Relaxed structures: I4/mmm Sr2TiO4(110) on I-42d CuGaSe2(101)

1 cell of Sr2TiO4(110) on 1 of CuGaSe2(101), with [1-10] along [010]; the film is strained by +1.9% and −1.6% in the plane and +0.3% along its normal. The learned potential PET-MAD placed the film on the substrate, for up to three pairs of terminations. DFT then relaxed up to 6 Å on each side of the interface, with the rest of the substrate held and the rest of the film rigid, and the same atoms of each slab alone.

The interface (10 Cu, 10 Ga, 28 O, 20 Se, 14 Sr and 7 Ti atoms), relaxed in r2SCAN+rVV10:
89
Lattice="5.5943 0 0 2.7971 6.1885 0 0 0 57.6" pbc="T T F"
Se 3.815 1.667 6.86
Cu 5.514 0.382 7.55
Cu 5.272 2.949 8.146
Se 4.3 5.226 8.443
Ga 2.882 1.01 8.952
Se 1.42 2.841 9.696
Ga 2.802 4.752 10.293
Se 4.192 0.419 10.931
Cu 5.589 2.265 11.535
Se 4.217 4.126 12.158
Cu 5.594 5.989 12.782
Se 1.399 1.654 13.387
Ga 2.797 3.527 14.03
Se 6.971 5.39 14.654
Ga 5.594 1.065 15.277
Se 4.196 2.938 15.92
Cu 5.594 4.791 16.525
Se 1.42 0.466 17.149
Cu 2.797 2.329 17.773
Se 6.993 4.183 18.377
Ga 2.797 6.055 19.02
Se 4.174 1.73 19.644
Ga 5.594 3.593 20.268
Se 4.196 5.466 20.911
Cu 2.797 1.131 21.515
Se 1.42 2.994 22.139
Cu 2.797 4.858 22.763
Se 4.196 0.523 23.367
Ga 5.594 2.396 24.01
Se 4.174 4.259 24.634
Ga 5.594 6.122 25.258
Se 1.385 1.782 25.914
Cu 2.765 3.65 26.482
Se 7.016 5.531 27.119
Cu 5.683 1.128 27.843
Se 4.224 2.997 28.274
Ga 5.558 4.903 28.94
Se 1.388 0.542 29.774
Ga 2.888 2.409 30.165
Se 7.005 4.268 30.72
O 3.769 2.138 31.794
Sr 5.265 0.202 32.916
Sr 5.154 3.976 33.182
O 2.305 0.198 33.3
Ti 2.579 2.094 33.291
O 2.539 4.024 33.496
O 6.455 2.111 34.289
O 3.823 1.979 34.588
Sr 2.505 0.245 35.928
Ti 5.347 2.049 35.868
O 5.265 4.026 35.907
O 5.345 0.126 35.977
Sr 2.539 3.906 35.955
O 1.156 2.091 37.195
O 3.932 2.07 37.272
O 2.53 0.119 38.622
Sr 5.33 0.295 38.622
Ti 2.532 2.075 38.622
Sr 5.328 3.854 38.622
O 2.534 4.03 38.623
O 1.133 2.075 39.998
O 3.931 2.074 39.998
O 5.327 0.119 41.374
Sr 2.533 0.295 41.374
Ti 5.329 2.075 41.374
Sr 2.531 3.854 41.374
O 5.331 4.03 41.374
O 1.134 2.074 42.75
O 3.931 2.075 42.75
O 2.53 0.119 44.126
Sr 5.33 0.295 44.126
Ti 2.532 2.075 44.126
Sr 5.328 3.854 44.126
O 2.534 4.03 44.126
O 1.132 2.075 45.523
O 3.931 2.074 45.462
Sr 2.538 0.305 46.848
Sr 2.536 3.844 46.849
O 5.29 0.093 46.895
Ti 5.38 2.074 46.9
O 5.292 4.056 46.895
O 3.825 2.074 48.126
O 0.993 2.074 48.31
Sr 5.456 0.207 49.582
Sr 5.456 3.943 49.581
O 2.372 0.22 49.694
Ti 2.868 2.075 49.681
O 2.374 3.93 49.692
O 4.309 2.076 50.722

The strained slab of I4/mmm Sr2TiO4(110) alone (28 O, 14 Sr and 7 Ti atoms), relaxed in r2SCAN+rVV10:
49
Lattice="5.5943 0 0 2.7971 6.1885 0 0 0 32" pbc="T T F"
O 4.284 2.063 6.666
O 2.367 0.201 7.712
Ti 2.846 2.063 7.708
O 2.367 3.925 7.712
Sr 5.434 0.196 7.803
Sr 5.434 3.93 7.804
O 0.984 2.063 9.062
O 3.818 2.063 9.253
O 5.288 0.079 10.474
Sr 2.525 0.289 10.529
Ti 5.37 2.063 10.478
Sr 2.525 3.837 10.529
O 5.288 4.047 10.474
O 1.123 2.063 11.854
O 3.924 2.062 11.91
O 2.522 0.108 13.249
Sr 5.323 0.284 13.249
Ti 2.525 2.063 13.249
Sr 5.32 3.842 13.249
O 2.526 4.018 13.249
O 1.126 2.063 14.625
O 3.923 2.063 14.625
O 5.32 0.108 16
Sr 2.526 0.284 16.001
Ti 5.322 2.063 16.001
Sr 2.523 3.842 16.001
O 5.324 4.018 16.001
O 1.126 2.063 17.376
O 3.923 2.063 17.376
O 2.522 0.108 18.752
Sr 5.323 0.284 18.752
Ti 2.525 2.063 18.752
Sr 5.32 3.842 18.752
O 2.526 4.018 18.753
O 1.125 2.063 20.149
O 3.923 2.062 20.089
O 5.282 0.081 21.521
Sr 2.53 0.293 21.474
Ti 5.373 2.062 21.526
Sr 2.528 3.833 21.476
O 5.285 4.044 21.521
O 3.818 2.062 22.752
O 0.985 2.063 22.936
Sr 5.449 0.195 24.209
Sr 5.449 3.932 24.207
O 2.365 0.209 24.32
Ti 2.86 2.063 24.307
O 2.367 3.918 24.319
O 4.302 2.064 25.349

The interface (10 Cu, 10 Ga, 28 O, 20 Se, 14 Sr and 7 Ti atoms), relaxed in r2SCAN+rVV10:
89
Lattice="5.5943 0 0 2.7971 6.1885 0 0 0 57.6" pbc="T T F"
Se 4.212 5.305 6.937
Se 6.908 2.914 7.948
Ga 2.404 0.838 8.125
Ga 2.785 4.657 8.722
Se 4.281 0.423 9.501
Cu 5.707 2.336 9.941
Se 4.198 4.105 10.638
Cu 5.562 5.978 11.254
Se 1.393 1.666 11.872
Ga 2.797 3.527 12.513
Se 6.971 5.39 13.137
Ga 5.594 1.065 13.761
Se 4.196 2.938 14.404
Cu 5.594 4.791 15.009
Se 1.42 0.466 15.632
Cu 2.797 2.329 16.256
Se 6.993 4.183 16.861
Ga 2.797 6.055 17.504
Se 4.174 1.73 18.127
Ga 5.594 3.593 18.751
Se 4.196 5.466 19.394
Cu 2.797 1.131 19.999
Se 1.42 2.994 20.623
Cu 2.797 4.858 21.246
Se 4.196 0.523 21.851
Ga 5.594 2.396 22.494
Se 4.174 4.259 23.118
Ga 5.594 6.122 23.741
Se 1.399 1.806 24.384
Cu 2.797 3.66 24.989
Se 7.014 5.523 25.613
Cu 5.607 1.179 26.24
Se 4.225 3.058 26.798
Ga 5.596 4.938 27.497
Se 1.348 0.573 28.132
Ga 2.825 2.418 28.653
Se 7.079 4.359 29.372
Cu 0.163 0.005 30.145
Se 4.076 1.77 30.537
Cu 5.547 3.59 30.934
O 3.834 5.729 31.852
Sr 2.574 3.756 32.873
O 5.603 3.772 32.927
Ti 5.179 5.714 33.084
Sr 5.401 1.312 33.21
O 2.56 1.374 33.396
O 6.947 5.59 34.28
O 4.069 5.464 34.515
O 5.426 1.373 35.789
Ti 2.53 5.548 35.774
Sr 2.547 1.206 35.873
O 2.548 3.628 35.892
Sr 5.395 3.804 35.855
O 6.75 5.61 37.135
O 3.964 5.592 37.198
Sr 5.359 1.186 38.547
O 2.565 1.362 38.546
O 5.358 3.64 38.547
Sr 2.564 3.816 38.547
Ti 5.36 5.595 38.547
O 3.961 5.596 39.922
O 6.758 5.595 39.922
Sr 2.561 1.186 41.298
O 5.362 1.362 41.298
O 2.561 3.64 41.298
Sr 5.361 3.816 41.298
Ti 2.563 5.595 41.298
O 3.961 5.595 42.674
O 6.758 5.596 42.674
O 2.565 1.362 44.05
Sr 5.359 1.186 44.05
O 5.358 3.64 44.05
Sr 2.564 3.816 44.05
Ti 5.36 5.595 44.05
O 3.961 5.596 45.386
O 6.76 5.595 45.447
Sr 2.557 1.177 46.772
O 5.399 1.389 46.819
O 2.6 3.614 46.819
Sr 5.356 3.826 46.773
Ti 8.106 5.596 46.824
O 4.067 5.596 48.05
O 6.899 5.596 48.234
Sr 5.233 1.275 49.506
Sr 2.436 3.727 49.505
O 2.722 1.261 49.618
O 5.518 3.74 49.616
Ti 5.024 5.595 49.605
O 3.583 5.594 50.646
